Relaxed structures from a DFT study of CH3CHCH2 adsorbed on Si-terminated NiSi2(111)

They can include metastable forms and reference structures, such as a clean host or a free molecule. Learned potentials proposed many of the starting structures, and made any amorphous part.

A slab (C3H6Ni36Si72), relaxed in rev-vdW-DF2 with the first 54 atoms held:
117
Lattice="11.5344 0 0 -5.7672 9.9891 0 0 0 27.5" pbc="T T F"
Si 0 2.22 6
Si 3.845 2.22 6
Si 7.69 2.22 6
Si -1.922 5.55 6
Si 1.922 5.55 6
Si 5.767 5.55 6
Si -3.845 8.879 6
Si 0 8.879 6
Si 3.845 8.879 6
Ni 1.922 1.11 6.785
Ni 5.767 1.11 6.785
Ni 9.612 1.11 6.785
Ni 0 4.44 6.785
Ni 3.845 4.44 6.785
Ni 7.69 4.44 6.785
Ni -1.922 7.769 6.785
Ni 1.922 7.769 6.785
Ni 5.767 7.769 6.785
Si 0 0 7.57
Si 3.845 0 7.57
Si 7.69 0 7.57
Si -1.922 3.33 7.57
Si 1.922 3.33 7.57
Si 5.767 3.33 7.57
Si -3.845 6.659 7.57
Si 0 6.659 7.57
Si 3.845 6.659 7.57
Si 1.922 1.11 9.139
Si 5.767 1.11 9.139
Si 9.612 1.11 9.139
Si 0 4.44 9.139
Si 3.845 4.44 9.139
Si 7.69 4.44 9.139
Si -1.922 7.769 9.139
Si 1.922 7.769 9.139
Si 5.767 7.769 9.139
Ni 0 0 9.924
Ni 3.845 0 9.924
Ni 7.69 0 9.924
Ni -1.922 3.33 9.924
Ni 1.922 3.33 9.924
Ni 5.767 3.33 9.924
Ni -3.845 6.659 9.924
Ni 0 6.659 9.924
Ni 3.845 6.659 9.924
Si 0 2.22 10.709
Si 3.845 2.22 10.709
Si 7.69 2.22 10.709
Si -1.922 5.55 10.709
Si 1.922 5.55 10.709
Si 5.767 5.55 10.709
Si -3.845 8.879 10.709
Si 0 8.879 10.709
Si 3.845 8.879 10.709
Si -1.886 3.336 12.27
Si 1.954 3.311 12.268
Si 5.806 3.321 12.275
Si -3.82 6.646 12.279
Si 0.019 6.627 12.269
Si 3.875 6.643 12.281
Si -5.738 9.973 12.282
Si -1.896 9.958 12.275
Si 1.96 9.969 12.277
Ni 7.749 2.225 13.04
Ni 0.029 8.826 13.037
Ni 0.033 2.217 13.051
Ni 3.875 2.201 13.052
Ni -1.907 5.549 13.106
Ni 1.947 5.52 13.054
Ni 5.8 5.528 13.067
Ni -3.811 8.861 13.065
Ni 3.877 8.861 13.065
Si 5.82 1.079 13.705
Si 1.95 1.092 13.833
Si 3.876 4.422 13.841
Si 1.958 7.735 13.849
Si 9.658 1.098 13.85
Si 0.02 4.43 13.866
Si 7.712 4.423 13.905
Si 5.806 7.747 13.87
Si -1.895 7.769 13.917
Si 0.061 2.212 15.432
Si 3.936 2.163 15.428
Si 7.782 2.211 15.44
Si 1.967 5.498 15.435
Si 0.063 8.806 15.438
Si 5.807 5.522 15.48
Si -1.921 5.561 15.5
Si -3.8 8.861 15.481
Si 3.895 8.852 15.452
Ni 5.926 1.019 15.908
Ni 1.982 1.097 16.119
Ni 3.89 4.385 16.134
Ni 9.703 1.092 16.158
Ni 0.011 4.437 16.173
Ni 7.69 4.405 16.235
Ni 1.989 7.696 16.157
Ni 5.808 7.745 16.173
Ni -1.883 7.81 16.254
Si -1.901 3.3 16.898
Si 1.956 3.311 16.872
Si -3.81 6.646 16.949
Si 3.897 6.596 16.891
Si 0.04 6.661 16.9
Si -5.689 9.978 16.888
Si 1.983 9.95 16.855
Si 4.017 0.162 16.991
Si 5.737 3.132 16.957
C 4.368 1.097 18.682
C 5.395 2.283 18.695
H 6.394 1.86 18.913
H 3.382 1.47 19.006
H 4.684 0.348 19.43
H 4.071 3.786 19.565
C 5.039 3.305 19.78
H 5.801 4.097 19.849
H 4.964 2.82 20.767

A slab (C3H6Ni36Si72), relaxed in rev-vdW-DF2 with the first 54 atoms held:
117
Lattice="11.5344 0 0 -5.7672 9.9891 0 0 0 27.5" pbc="T T F"
Si 0 2.22 6
Si 3.845 2.22 6
Si 7.69 2.22 6
Si -1.922 5.55 6
Si 1.922 5.55 6
Si 5.767 5.55 6
Si -3.845 8.879 6
Si 0 8.879 6
Si 3.845 8.879 6
Ni 1.922 1.11 6.785
Ni 5.767 1.11 6.785
Ni 9.612 1.11 6.785
Ni 0 4.44 6.785
Ni 3.845 4.44 6.785
Ni 7.69 4.44 6.785
Ni -1.922 7.769 6.785
Ni 1.922 7.769 6.785
Ni 5.767 7.769 6.785
Si 0 0 7.57
Si 3.845 0 7.57
Si 7.69 0 7.57
Si -1.922 3.33 7.57
Si 1.922 3.33 7.57
Si 5.767 3.33 7.57
Si -3.845 6.659 7.57
Si 0 6.659 7.57
Si 3.845 6.659 7.57
Si 1.922 1.11 9.139
Si 5.767 1.11 9.139
Si 9.612 1.11 9.139
Si 0 4.44 9.139
Si 3.845 4.44 9.139
Si 7.69 4.44 9.139
Si -1.922 7.769 9.139
Si 1.922 7.769 9.139
Si 5.767 7.769 9.139
Ni 0 0 9.924
Ni 3.845 0 9.924
Ni 7.69 0 9.924
Ni -1.922 3.33 9.924
Ni 1.922 3.33 9.924
Ni 5.767 3.33 9.924
Ni -3.845 6.659 9.924
Ni 0 6.659 9.924
Ni 3.845 6.659 9.924
Si 0 2.22 10.709
Si 3.845 2.22 10.709
Si 7.69 2.22 10.709
Si -1.922 5.55 10.709
Si 1.922 5.55 10.709
Si 5.767 5.55 10.709
Si -3.845 8.879 10.709
Si 0 8.879 10.709
Si 3.845 8.879 10.709
Si 7.725 0.004 12.27
Si 1.952 3.313 12.281
Si 5.792 3.316 12.28
Si 9.629 3.295 12.269
Si -3.818 6.629 12.275
Si 0.037 6.638 12.277
Si 3.874 6.643 12.282
Si -5.736 9.97 12.268
Si -1.884 9.981 12.275
Ni -1.894 5.494 13.037
Ni 0.059 8.882 13.04
Ni 0.023 2.19 13.053
Ni 3.878 2.2 13.066
Ni 7.702 2.214 13.105
Ni 1.955 5.532 13.065
Ni 5.802 5.532 13.067
Ni -3.814 8.861 13.052
Ni 3.878 8.876 13.052
Si -1.87 7.737 13.705
Si 1.954 1.093 13.841
Si 0.036 4.404 13.849
Si 5.795 7.752 13.834
Si 5.787 1.09 13.909
Si 9.632 1.099 13.866
Si 3.884 4.418 13.869
Si 7.717 4.434 13.912
Si 1.968 7.757 13.851
Si 0.045 2.166 15.435
Si -1.859 5.471 15.436
Si -3.752 8.825 15.426
Si 0.091 8.867 15.442
Si 3.907 8.871 15.434
Si 3.885 2.195 15.479
Si 7.689 2.224 15.5
Si 1.974 5.522 15.451
Si 5.815 5.532 15.483
Ni -1.764 7.673 15.907
Ni 1.97 1.058 16.133
Ni 5.828 7.759 16.119
Ni 5.762 1.069 16.24
Ni 9.623 1.105 16.174
Ni 0.069 4.364 16.156
Ni 3.889 4.417 16.172
Ni 7.729 4.471 16.247
Ni 2.014 7.751 16.159
Si -1.881 3.329 16.901
Si 1.978 3.267 16.89
Si 5.802 3.312 16.948
Si 0.06 6.618 16.854
Si 3.924 6.649 16.888
Si -5.731 9.97 16.877
Si 1.944 9.959 16.898
Si -3.678 6.808 16.972
Si -1.961 9.783 16.966
C -3.309 7.68 18.709
C -2.335 8.912 18.668
H -4.307 8.047 19.008
H -1.338 8.584 19.013
H -1.868 6.2 19.41
H -2.692 9.67 19.388
C -2.827 6.645 19.729
H 7.981 5.827 19.854
H -2.663 7.112 20.714
